Relaxed structures from a DFT study of the reaction P=O + NH3 → P(NH2)-OH of one molecule with one P=O bond in phosphosilicate glass with one P to eight Si (modelled as Si32P4O74)

They can include metastable forms, forms that only their symmetry keeps from distorting, and reference structures, such as a clean host or a free molecule. Many lattices were held, and may come from another functional. Learned potentials proposed many of the starting structures, and made any amorphous part.

A cell of the film after the gas was taken out (74 O, 4 P and 32 Si atoms), relaxed in r2SCAN+rVV10:
110
Lattice="11.5615 0.1275 0.0346 0.1273 11.7925 -0.2104 0.0342 -0.2102 11.7808" pbc="T T T"
O 4.915 10.493 0.21
O 9.97 3.647 0.34
O 9.383 8.402 0.279
O 1.751 10.723 0.863
O 3.676 3.752 1.298
O 11.031 6.643 1.284
O 1.54 5.267 1.528
O 5.721 8.228 1.577
Si 5.043 9.706 1.588
Si 9.774 7.658 1.653
Si 9.824 3.52 1.937
O 3.9 6.374 2.039
Si 3.051 5.004 2.137
O 8.61 6.72 2.219
O 3.588 9.463 2.247
O 8.368 4.092 2.328
P 0.254 5.683 2.329
Si 2.196 10.277 2.342
O 5.951 10.758 2.447
O 9.998 2.022 2.477
O 11.017 4.46 2.53
O 6.304 5.76 2.626
Si 5.281 7.012 2.585
O 10.167 8.669 2.807
O 10.582 11.258 2.796
Si 7.861 5.503 2.953
O 1.02 9.399 2.977
O 2.524 11.558 3.258
Si 11.043 9.835 3.438
Si 10.368 0.945 3.633
O 0.467 6.359 3.599
O 2.883 4.69 3.695
O 8.07 10.148 3.736
P 6.768 10.799 3.766
O 5.223 7.666 4.075
O 0.265 1.159 4.186
O 2.688 2.221 4.197
O 6.676 0.547 4.283
Si 1.841 0.883 4.464
O 8.135 5.41 4.541
O 9.248 1.02 4.808
Si 2.382 3.673 4.829
O 5.784 10.189 4.823
O 10.988 9.955 5.053
Si 7.736 1.35 5.243
O 7.472 2.935 5.193
O 0.83 3.752 5.26
Si 5.585 8.633 5.316
Si 8.322 4.254 5.67
O 9.874 3.839 5.78
O 1.832 9.113 5.772
O 2.047 0.502 6.023
O 2.9 6.602 6.138
O 6.91 8.128 6.075
O 3.247 3.959 6.159
Si 0.38 9.625 6.308
Si 11.306 3.48 6.433
O 4.371 8.736 6.356
Si 2.875 8.169 6.562
O 7.323 0.77 6.736
O 11.511 1.945 6.917
Si 3.548 5.338 6.929
O 7.709 4.843 7.038
O 5.153 5.46 7.01
O 0.444 10.997 7.188
Si 1.016 0.669 7.274
O 11.414 8.591 7.309
O 9.087 7.567 7.438
Si 7.552 8.022 7.552
O 11.573 4.383 7.735
O 8.841 2.358 7.927
Si 6.479 5.392 7.92
P 7.824 1.33 8.114
O 2.476 8.269 8.111
Si 10.398 7.894 8.316
O 7.486 9.425 8.319
O 2.924 5.298 8.402
O 6.78 6.897 8.427
O 1.85 1.09 8.604
O 8.197 0.058 8.914
O 6.553 1.877 8.879
O 10.977 6.558 8.975
O 6.259 4.472 9.228
Si 11.276 5.001 9.172
Si 7.557 10.589 9.412
O 10.099 8.871 9.555
Si 2.649 8.454 9.684
O 6.046 10.984 9.751
O 9.979 4.293 9.87
Si 2.471 5.461 9.931
O 4.139 9.053 9.905
Si 6.538 3.093 9.996
O 1.012 4.766 10.1
O 3.603 11.62 10.076
Si 2.252 0.873 10.158
O 10.085 1.735 10.289
O 1.52 9.445 10.261
O 2.465 7.011 10.384
Si 4.676 10.488 10.421
P 9.555 3.024 10.686
O 7.978 3.141 10.763
O 3.563 4.724 10.84
O 8.345 10.231 10.776
O 0.972 0.238 10.909
O 2.763 2.225 10.894
Si 9.719 9.399 11.022
O 5.36 2.815 11.064
Si 0.915 10.543 11.291
Si 3.848 3.275 11.477
O 10.924 10.312 11.591
